Relaxed structures from a DFT study of CH2CHCCH adsorbed on Al/Co-terminated CoAl(110)

They can include metastable forms and reference structures, such as a clean host or a free molecule. Learned potentials proposed many of the starting structures, and made any amorphous part.

A slab (Al32C4Co32H4), relaxed in rev-vdW-DF2 with the first 32 atoms held:
72
Lattice="9.8332 0 0 -3.2777 9.2708 0 0 0 22.5" pbc="T T F"
Al 0 0 6
Co 2.458 0 6
Al 4.917 0 6
Co 7.375 0 6
Co -0.819 2.318 6
Al 1.639 2.318 6
Co 4.097 2.318 6
Al 6.555 2.318 6
Al -1.639 4.635 6
Co 0.819 4.635 6
Al 3.278 4.635 6
Co 5.736 4.635 6
Co -2.458 6.953 6
Al 0 6.953 6
Co 2.458 6.953 6
Al 4.917 6.953 6
Co 0.819 1.159 8.007
Al 3.278 1.159 8.007
Co 5.736 1.159 8.007
Al 8.194 1.159 8.007
Al 0 3.477 8.007
Co 2.458 3.477 8.007
Al 4.917 3.477 8.007
Co 7.375 3.477 8.007
Co -0.819 5.794 8.007
Al 1.639 5.794 8.007
Co 4.097 5.794 8.007
Al 6.555 5.794 8.007
Al -1.639 8.112 8.007
Co 0.819 8.112 8.007
Al 3.278 8.112 8.007
Co 5.736 8.112 8.007
Al 0.015 0.002 10.006
Al 4.921 0.001 10.046
Co 7.367 0.007 10.005
Al 1.626 2.312 9.988
Co 4.098 2.303 10
Al 6.545 2.308 10.013
Co 8.976 2.342 10.031
Al -1.637 4.642 10.04
Co 0.811 4.638 9.993
Al 3.265 4.646 10.024
Co 5.753 4.62 10.014
Co 2.475 6.948 10.013
Co -2.454 6.955 9.99
Al 0.007 6.958 10.003
Al 4.916 6.951 10.007
Co -0.811 9.269 9.999
Co 0.842 1.19 11.93
Co 2.383 3.43 11.911
Co -0.784 5.843 11.939
Co 0.8 8.082 11.948
Co 5.735 8.122 11.915
Al 8.279 1.102 12.044
Al 4.764 3.478 12.003
Co 4.107 5.837 12.008
Al 6.592 5.871 12.049
Al 3.276 1.135 12.138
Co 5.774 1.221 12.059
Al -0.009 3.495 12.117
Co 7.31 3.457 12.107
Al 1.648 5.779 12.132
Al 3.261 8.125 12.101
Al -1.649 8.146 12.163
C 6.156 4.216 13.466
C 5.067 5.078 13.518
C 6.951 1.944 13.722
H 5.883 1.494 13.816
C 7.066 3.341 14.11
H 7.664 1.296 14.263
H 4.633 5.289 14.507
H 7.817 3.667 14.836

A slab (Al32C4Co32H4), relaxed in rev-vdW-DF2 with the first 32 atoms held:
72
Lattice="9.8332 0 0 -3.2777 9.2708 0 0 0 22.5" pbc="T T F"
Al 0 0 6
Co 2.458 0 6
Al 4.917 0 6
Co 7.375 0 6
Co -0.819 2.318 6
Al 1.639 2.318 6
Co 4.097 2.318 6
Al 6.555 2.318 6
Al -1.639 4.635 6
Co 0.819 4.635 6
Al 3.278 4.635 6
Co 5.736 4.635 6
Co -2.458 6.953 6
Al 0 6.953 6
Co 2.458 6.953 6
Al 4.917 6.953 6
Co 0.819 1.159 8.007
Al 3.278 1.159 8.007
Co 5.736 1.159 8.007
Al 8.194 1.159 8.007
Al 0 3.477 8.007
Co 2.458 3.477 8.007
Al 4.917 3.477 8.007
Co 7.375 3.477 8.007
Co -0.819 5.794 8.007
Al 1.639 5.794 8.007
Co 4.097 5.794 8.007
Al 6.555 5.794 8.007
Al -1.639 8.112 8.007
Co 0.819 8.112 8.007
Al 3.278 8.112 8.007
Co 5.736 8.112 8.007
Al 0 0.008 10.018
Co 2.447 0.003 9.999
Al 1.634 2.317 10.016
Co 4.092 2.323 9.998
Al 6.552 2.318 10.016
Co 8.997 2.321 10.014
Al -1.628 4.62 10.039
Co 0.828 4.634 9.998
Al 3.277 4.638 10.035
Co 5.737 4.644 10.021
Co 2.479 6.942 10.015
Co -2.461 6.963 10.007
Al 0.007 6.959 9.989
Al 4.923 6.957 10.002
Al 1.624 9.268 10.008
Co 4.096 9.267 9.993
Co 5.729 1.138 11.909
Co 0.814 1.166 11.948
Co -0.739 5.846 11.917
Co 0.791 8.086 11.932
Co 2.449 3.448 11.951
Co 7.333 3.384 12.034
Co 4.148 5.873 12.029
Co 5.69 8.066 12.002
Al 3.279 1.134 12.133
Al 8.198 1.105 12.113
Al -0.013 3.491 12.113
Al 4.898 3.487 12.077
Al 6.713 5.744 12.054
Al 1.674 5.79 12.139
Al -1.658 8.126 12.148
Al 3.203 8.148 12.106
C 4.706 7.261 13.498
C 5.219 5.954 13.598
C 6.381 3.764 13.897
C 6.185 5.205 14.229
H 5.524 3.155 14.261
H 7.262 3.331 14.394
H 4.152 7.688 14.352
H 6.814 5.665 15.003

A slab (Al32C4Co32H4), relaxed in rev-vdW-DF2 with the first 32 atoms held:
72
Lattice="9.8332 0 0 -3.2777 9.2708 0 0 0 22.5" pbc="T T F"
Al 0 0 6
Co 2.458 0 6
Al 4.917 0 6
Co 7.375 0 6
Co -0.819 2.318 6
Al 1.639 2.318 6
Co 4.097 2.318 6
Al 6.555 2.318 6
Al -1.639 4.635 6
Co 0.819 4.635 6
Al 3.278 4.635 6
Co 5.736 4.635 6
Co -2.458 6.953 6
Al 0 6.953 6
Co 2.458 6.953 6
Al 4.917 6.953 6
Co 0.819 1.159 8.007
Al 3.278 1.159 8.007
Co 5.736 1.159 8.007
Al 8.194 1.159 8.007
Al 0 3.477 8.007
Co 2.458 3.477 8.007
Al 4.917 3.477 8.007
Co 7.375 3.477 8.007
Co -0.819 5.794 8.007
Al 1.639 5.794 8.007
Co 4.097 5.794 8.007
Al 6.555 5.794 8.007
Al -1.639 8.112 8.007
Co 0.819 8.112 8.007
Al 3.278 8.112 8.007
Co 5.736 8.112 8.007
Al 4.915 0 10.012
Co 7.365 0.013 9.992
Al 1.659 2.305 10.014
Co 4.113 2.315 9.995
Co 9.005 2.327 10.018
Al -1.638 4.634 10.014
Co 0.808 4.642 10.018
Al 3.279 4.636 9.983
Co 5.749 4.626 10.017
Co -2.447 6.945 10.013
Co 2.443 6.957 9.995
Al 4.896 6.967 10.012
Co -0.813 9.257 9.995
Al 6.555 9.27 9.983
Al 6.561 2.325 10.057
Al -0.004 6.947 10.054
Co 0.803 1.089 11.913
Co 2.523 3.515 11.914
Co 4.035 5.758 11.916
Co 5.746 8.184 11.915
Co 5.71 1.129 11.962
Al 6.413 5.896 12.04
Co 0.838 8.142 11.961
Al 3.249 1.177 12.132
Al 8.166 1.181 12.116
Al 0.139 3.386 12.062
Al 4.952 3.469 12.141
Co 7.464 3.582 12.092
Co -0.891 5.688 12.073
Al 1.611 5.805 12.133
Al -1.624 8.083 12.138
Al 3.303 8.093 12.138
C -1.106 4.223 13.547
C 7.64 5.068 13.466
H 7.127 5.449 14.363
H -0.369 1.754 14.697
C -0.396 3.885 14.793
C -0.099 2.659 15.246
H -0.093 4.763 15.377
H 0.424 2.528 16.194

A slab (Al32C4Co32H4), relaxed in rev-vdW-DF2 with the first 32 atoms held:
72
Lattice="9.8332 0 0 -3.2777 9.2708 0 0 0 22.5" pbc="T T F"
Al 0 0 6
Co 2.458 0 6
Al 4.917 0 6
Co 7.375 0 6
Co -0.819 2.318 6
Al 1.639 2.318 6
Co 4.097 2.318 6
Al 6.555 2.318 6
Al -1.639 4.635 6
Co 0.819 4.635 6
Al 3.278 4.635 6
Co 5.736 4.635 6
Co -2.458 6.953 6
Al 0 6.953 6
Co 2.458 6.953 6
Al 4.917 6.953 6
Co 0.819 1.159 8.007
Al 3.278 1.159 8.007
Co 5.736 1.159 8.007
Al 8.194 1.159 8.007
Al 0 3.477 8.007
Co 2.458 3.477 8.007
Al 4.917 3.477 8.007
Co 7.375 3.477 8.007
Co -0.819 5.794 8.007
Al 1.639 5.794 8.007
Co 4.097 5.794 8.007
Al 6.555 5.794 8.007
Al -1.639 8.112 8.007
Co 0.819 8.112 8.007
Al 3.278 8.112 8.007
Co 5.736 8.112 8.007
Al -0.003 0.014 10.03
Co 7.361 0.013 10.028
Al 1.607 2.332 9.999
Co 4.105 2.324 9.988
Al 6.553 2.313 10.039
Co 8.999 2.321 10.003
Al -1.643 4.647 10.016
Co 0.836 4.64 10.018
Al 3.274 4.631 10.037
Co 5.74 4.632 9.986
Al 0.012 6.95 10.035
Al 4.932 6.95 10.012
Co -2.451 6.958 9.987
Co 2.462 6.953 10.014
Co -0.818 9.244 9.992
Al 1.65 9.259 9.996
Al 3.179 1.183 11.857
Co 4.114 5.782 11.936
Co 5.756 8.127 11.943
Co 0.791 1.239 12.006
Co 7.362 3.498 11.955
Co -0.824 5.825 11.957
Co 5.635 1.085 12.06
Al 8.172 1.164 12.142
Co 2.402 3.433 12.062
Al -0.068 3.536 12.083
Al 4.927 3.483 12.057
Al 1.645 5.813 12.14
Al 6.558 5.812 12.138
Al -1.658 8.116 12.091
Al 3.37 8.054 12.1
Co 0.884 8.195 12.055
C 4.369 0.661 13.48
C 2.062 8.937 13.514
C 2.275 2.071 13.71
H 2.68 3.185 13.746
C 3.212 1.058 14.183
H 1.349 2.057 14.298
H 2.558 8.591 14.433
H 2.839 0.375 14.956

A slab (Al32C4Co32H4), relaxed in rev-vdW-DF2 with the first 32 atoms held:
72
Lattice="9.8332 0 0 -3.2777 9.2708 0 0 0 22.5" pbc="T T F"
Al 0 0 6
Co 2.458 0 6
Al 4.917 0 6
Co 7.375 0 6
Co -0.819 2.318 6
Al 1.639 2.318 6
Co 4.097 2.318 6
Al 6.555 2.318 6
Al -1.639 4.635 6
Co 0.819 4.635 6
Al 3.278 4.635 6
Co 5.736 4.635 6
Co -2.458 6.953 6
Al 0 6.953 6
Co 2.458 6.953 6
Al 4.917 6.953 6
Co 0.819 1.159 8.007
Al 3.278 1.159 8.007
Co 5.736 1.159 8.007
Al 8.194 1.159 8.007
Al 0 3.477 8.007
Co 2.458 3.477 8.007
Al 4.917 3.477 8.007
Co 7.375 3.477 8.007
Co -0.819 5.794 8.007
Al 1.639 5.794 8.007
Co 4.097 5.794 8.007
Al 6.555 5.794 8.007
Al -1.639 8.112 8.007
Co 0.819 8.112 8.007
Al 3.278 8.112 8.007
Co 5.736 8.112 8.007
Al 0.011 0.007 9.981
Co 7.372 0.028 9.993
Al 1.623 2.32 10.009
Co 4.109 2.301 10.023
Co 9.003 2.326 9.991
Co 0.814 4.639 9.989
Al 3.28 4.637 10.014
Co 5.717 4.63 10.024
Al 8.186 4.632 10.011
Co -2.45 6.948 9.994
Al -0.006 6.949 10.026
Al 4.939 6.932 10.022
Co 2.449 6.96 10.01
Co -0.797 9.254 10.029
Al 1.638 9.262 10.007
Al 6.551 2.315 10.056
Co 0.779 1.134 11.926
Co 2.454 3.485 11.91
Co -0.847 5.767 11.94
Al 3.482 8.075 11.932
Co 5.827 8.17 11.905
Co 7.388 3.505 11.963
Co 4.044 5.738 12.032
Al 1.616 5.791 12.047
Co 5.699 0.99 12.094
Al 3.159 1.23 12.079
Al 8.207 1.192 12.127
Al 4.933 3.432 12.123
Al 0.01 3.459 12.144
Al 6.531 5.814 12.13
Co 0.797 8.142 12.076
Al -1.638 8.104 12.151
C 2.129 8.646 13.412
C 4.475 0.418 13.493
C 2.924 6.207 13.831
C 1.937 7.33 13.95
H 3.94 6.476 14.18
H 3.971 0.704 14.427
H 2.587 5.338 14.412
H 1.154 7.221 14.709
